Relaxed point defects in TbAs4La2Au2 (C2/m)

Each is one defect in a periodic cell, named by the atoms that it adds and removes. Nearby atoms may have rearranged, and its site needn't be the most stable one. Unless it was free, the lattice is the bulk crystal's, which may come from another functional.

One Tb vacancy (As32Au16La16Tb7), relaxed in r2SCAN:
71
Lattice="-3.0425 0 -13.8358 4.4466 8.654 -13.9392 4.4466 -8.654 -13.9392" pbc="T T T"
As 5.908 0 -36.453
Au 4.682 -2.157 -35.93
Au 4.682 2.157 -35.93
Au 6.355 0 -33.594
As 5.077 -2.146 -33.148
As 5.077 2.146 -33.148
La 3.865 -4.287 -31.228
La 3.804 0 -31.232
La 3.865 4.287 -31.228
As 2.696 -6.384 -29.463
As 6.243 0 -29.517
As 2.696 6.384 -29.463
As 2.607 -2.156 -29.418
As 2.607 2.156 -29.418
Tb 5.169 -2.151 -27.829
Tb 5.169 2.151 -27.829
As 3.915 -4.334 -26.189
As 3.92 0 -26.185
As 3.915 4.334 -26.189
La 2.678 -6.528 -24.462
La 6.49 0 -24.517
La 2.678 6.528 -24.462
La 2.711 -2.174 -24.383
La 2.711 2.174 -24.383
As 1.471 -4.331 -22.465
As 5.222 -2.179 -22.519
As 5.222 2.179 -22.519
As 1.471 4.331 -22.465
As 1.504 0 -22.446
Au 4.017 0 -22.084
Au 3.959 -4.353 -22.046
Au 0.244 -2.157 -21.954
Au 0.244 2.157 -21.954
Au 3.959 4.353 -22.046
Au 5.607 -2.157 -19.76
Au 5.607 2.157 -19.76
Au 1.891 -4.353 -19.668
Au 1.891 4.353 -19.668
Au 1.834 0 -19.63
As 4.347 0 -19.268
As 4.379 -4.331 -19.249
As 0.629 -2.179 -19.195
As 0.629 2.179 -19.195
As 4.379 4.331 -19.249
La 3.173 -6.528 -17.252
La 3.14 -2.174 -17.331
La 3.14 2.174 -17.331
La 3.173 6.528 -17.252
La -0.639 0 -17.197
As 1.935 -4.334 -15.525
As 1.931 0 -15.529
As 1.935 4.334 -15.525
Tb 4.447 -4.349 -13.939
Tb 0.682 -2.151 -13.885
Tb 4.447 0 -13.939
Tb 0.682 2.151 -13.885
Tb 4.447 4.349 -13.939
As 3.155 -6.384 -12.251
As 3.244 -2.156 -12.296
As 3.244 2.156 -12.296
As 3.155 6.384 -12.251
As -0.392 0 -12.197
La 1.986 -4.287 -10.486
La 2.047 0 -10.482
La 1.986 4.287 -10.486
As 0.774 -2.146 -8.566
As 0.774 2.146 -8.566
Au -0.504 0 -8.12
Au 1.169 -2.157 -5.784
Au 1.169 2.157 -5.784
As -0.057 0 -5.261
